Relaxed surfaces of Nb4VNi4P4 (I4/m)

Miller indices refer to the conventional cell with roughly a = 9.8 Å, c = 3.5 Å. A slab's termination, or an adsorbate's site, needn't be the most stable one. Unless it was free, the lattice is the bulk crystal's, which may come from another functional.

A (231) slab (16 Nb, 16 Ni, 16 P and 4 V atoms), relaxed in RPBE:
52
Lattice="7.2246 0 0 2.1839 11.0977 0 0 0 22.7819" pbc="T T F"
P 4.739 4.307 7.325
Nb 6.782 5.857 7.826
P 6.788 10.434 7.815
Ni 5.533 8.578 7.911
Nb 4.201 1.925 7.956
Ni 4.026 6.354 8.083
V 6.783 3.194 8.339
P 1.822 6.864 8.266
Ni 4.501 10.856 8.268
Ni 2.997 8.793 8.508
P 1.65 1.856 8.567
Nb 2.222 4.339 8.578
Nb 6.791 0.27 8.81
P 5.515 7.072 9.583
Nb 7.652 8.594 9.662
Ni 4.25 0.014 9.983
Nb 5.013 4.544 9.952
P 5.407 1.955 10.104
V 7.657 5.773 10.3
Ni 4.864 9.098 10.296
Ni 3.155 2.412 10.355
Ni 1.638 0.378 10.627
P 2.642 9.553 10.563
Nb 3.043 6.961 10.671
Nb 7.662 2.893 10.88
P 2.505 4.479 11.042
P 6.467 9.702 11.74
Nb 6.35 0.19 11.902
Nb 5.929 7.22 12.111
Ni 5.149 2.705 12.155
P 6.33 4.628 12.218
Ni 3.633 0.671 12.427
Ni 4.108 5.082 12.485
V 8.539 8.407 12.482
P 1.381 1.128 12.678
Ni 2.538 3.069 12.799
Nb 3.959 9.636 12.83
Nb 1.32 5.587 13.12
P 3.457 7.109 13.199
Nb 7.222 2.813 13.972
P 5.137 1.227 14.215
Nb 6.749 9.842 14.204
Ni 5.975 5.388 14.274
V 2.189 10.987 14.443
Ni 4.471 3.325 14.514
P 7.15 7.317 14.516
Ni 4.946 7.827 14.699
Nb 2.587 1.158 14.826
Ni 3.439 5.602 14.871
P 2.183 3.747 14.967
Nb 2.19 8.324 14.956
P 4.233 9.874 15.457

A (231) slab with C added as an adsorbate (1 C, 16 Nb, 16 Ni, 16 P and 4 V atoms), relaxed in RPBE with the first 26 atoms held:
53
Lattice="7.2246 0 0 2.1839 11.0977 0 0 0 22.7819" pbc="T T F"
P 4.739 4.307 6.075
Nb 6.782 5.857 6.576
P 6.788 10.434 6.565
Nb 4.201 1.925 6.706
Ni 5.533 8.578 6.661
Ni 4.026 6.354 6.833
P 1.822 6.864 7.016
Ni 4.501 10.856 7.018
V 6.783 3.194 7.089
P 1.65 1.856 7.317
Nb 2.222 4.339 7.328
Ni 2.997 8.793 7.258
Nb 6.791 0.27 7.56
P 5.515 7.072 8.333
Nb 7.652 8.594 8.412
Ni 4.25 0.014 8.733
Nb 5.013 4.544 8.702
P 5.407 1.955 8.854
V 7.657 5.773 9.05
Ni 4.864 9.098 9.046
Ni 3.155 2.412 9.105
P 2.642 9.553 9.313
Ni 1.638 0.378 9.377
Nb 3.043 6.961 9.421
Nb 7.662 2.893 9.63
P 2.505 4.479 9.792
P 6.464 9.698 10.513
Nb 6.351 0.188 10.688
Ni 5.149 2.707 10.901
Nb 5.921 7.235 10.854
P 6.333 4.633 10.951
Ni 3.624 0.638 11.186
Ni 4.107 5.091 11.223
V 8.523 8.359 11.181
P 1.379 1.128 11.448
Ni 2.557 3.063 11.548
Nb 3.906 9.631 11.598
Nb 1.329 5.581 11.858
P 3.457 7.119 11.948
Nb 7.235 2.86 12.725
P 5.121 1.314 12.848
Ni 5.974 5.371 13.013
Nb 6.828 9.852 13.086
P 7.143 7.269 13.195
V 0.062 0.032 13.345
Ni 4.485 3.378 13.274
Ni 4.94 7.826 13.461
Nb 2.619 1.219 13.59
Ni 3.462 5.621 13.618
P 2.209 3.778 13.714
Nb 2.149 8.292 13.802
P 4.372 9.897 14.171
C 8.402 9.952 14.384

A (231) slab with C added as an adsorbate (1 C, 16 Nb, 16 Ni, 16 P and 4 V atoms), relaxed in RPBE with the first 26 atoms held:
53
Lattice="7.2246 0 0 2.1839 11.0977 0 0 0 22.7819" pbc="T T F"
P 4.739 4.307 6.075
Nb 6.782 5.857 6.576
P 6.788 10.434 6.565
Nb 4.201 1.925 6.706
Ni 5.533 8.578 6.661
Ni 4.026 6.354 6.833
P 1.822 6.864 7.016
Ni 4.501 10.856 7.018
V 6.783 3.194 7.089
P 1.65 1.856 7.317
Nb 2.222 4.339 7.328
Ni 2.997 8.793 7.258
Nb 6.791 0.27 7.56
P 5.515 7.072 8.333
Nb 7.652 8.594 8.412
Ni 4.25 0.014 8.733
Nb 5.013 4.544 8.702
P 5.407 1.955 8.854
V 7.657 5.773 9.05
Ni 4.864 9.098 9.046
Ni 3.155 2.412 9.105
P 2.642 9.553 9.313
Ni 1.638 0.378 9.377
Nb 3.043 6.961 9.421
Nb 7.662 2.893 9.63
P 2.505 4.479 9.792
P 6.467 9.702 10.482
Nb 6.347 0.19 10.627
Ni 5.143 2.706 10.91
Nb 5.935 7.219 10.862
P 6.327 4.628 10.976
Ni 3.62 0.66 11.201
Ni 4.105 5.087 11.24
V 8.547 8.432 11.238
P 1.374 1.139 11.419
Nb 3.969 9.629 11.548
Ni 2.529 3.057 11.555
Nb 1.325 5.587 11.874
P 3.443 7.117 11.969
Nb 7.218 2.81 12.726
Nb 6.735 9.844 12.945
P 5.113 1.229 12.972
Ni 5.974 5.419 13.028
V 2.189 11.015 13.189
Ni 4.443 3.31 13.272
P 7.19 7.346 13.278
Ni 4.957 7.909 13.424
Nb 2.495 1.026 13.636
Ni 3.436 5.623 13.628
P 2.19 3.735 13.714
C 4.353 9.82 13.728
Nb 2.261 8.469 13.785
P 3.392 10.392 15.191

A (231) slab with O added as an adsorbate (16 Nb, 16 Ni, 1 O, 16 P and 4 V atoms), relaxed in RPBE with the first 26 atoms held:
53
Lattice="7.2246 0 0 2.1839 11.0977 0 0 0 22.7819" pbc="T T F"
P 4.739 4.307 6.075
Nb 6.782 5.857 6.576
P 6.788 10.434 6.565
Nb 4.201 1.925 6.706
Ni 5.533 8.578 6.661
Ni 4.026 6.354 6.833
P 1.822 6.864 7.016
Ni 4.501 10.856 7.018
V 6.783 3.194 7.089
P 1.65 1.856 7.317
Nb 2.222 4.339 7.328
Ni 2.997 8.793 7.258
Nb 6.791 0.27 7.56
P 5.515 7.072 8.333
Nb 7.652 8.594 8.412
Ni 4.25 0.014 8.733
Nb 5.013 4.544 8.702
P 5.407 1.955 8.854
V 7.657 5.773 9.05
Ni 4.864 9.098 9.046
Ni 3.155 2.412 9.105
P 2.642 9.553 9.313
Ni 1.638 0.378 9.377
Nb 3.043 6.961 9.421
Nb 7.662 2.893 9.63
P 2.505 4.479 9.792
P 6.468 9.699 10.501
Nb 6.351 0.192 10.679
Ni 5.151 2.706 10.905
Nb 5.929 7.234 10.862
P 6.336 4.633 10.965
Ni 3.627 0.636 11.193
Ni 4.109 5.086 11.23
V 8.536 8.374 11.2
P 1.382 1.133 11.429
Ni 2.539 3.071 11.546
Nb 3.927 9.634 11.582
Nb 1.337 5.603 11.876
P 3.475 7.114 11.942
Nb 7.235 2.83 12.733
P 5.115 1.312 12.876
Ni 5.972 5.369 13.025
Nb 6.821 9.856 13.027
P 7.141 7.268 13.23
Ni 4.456 3.38 13.274
V 2.235 11.089 13.275
Ni 4.952 7.83 13.458
Nb 2.594 1.189 13.575
Ni 3.432 5.651 13.635
P 2.203 3.773 13.715
Nb 2.177 8.336 13.719
P 4.356 9.881 14.183
O 8.356 9.97 14.417
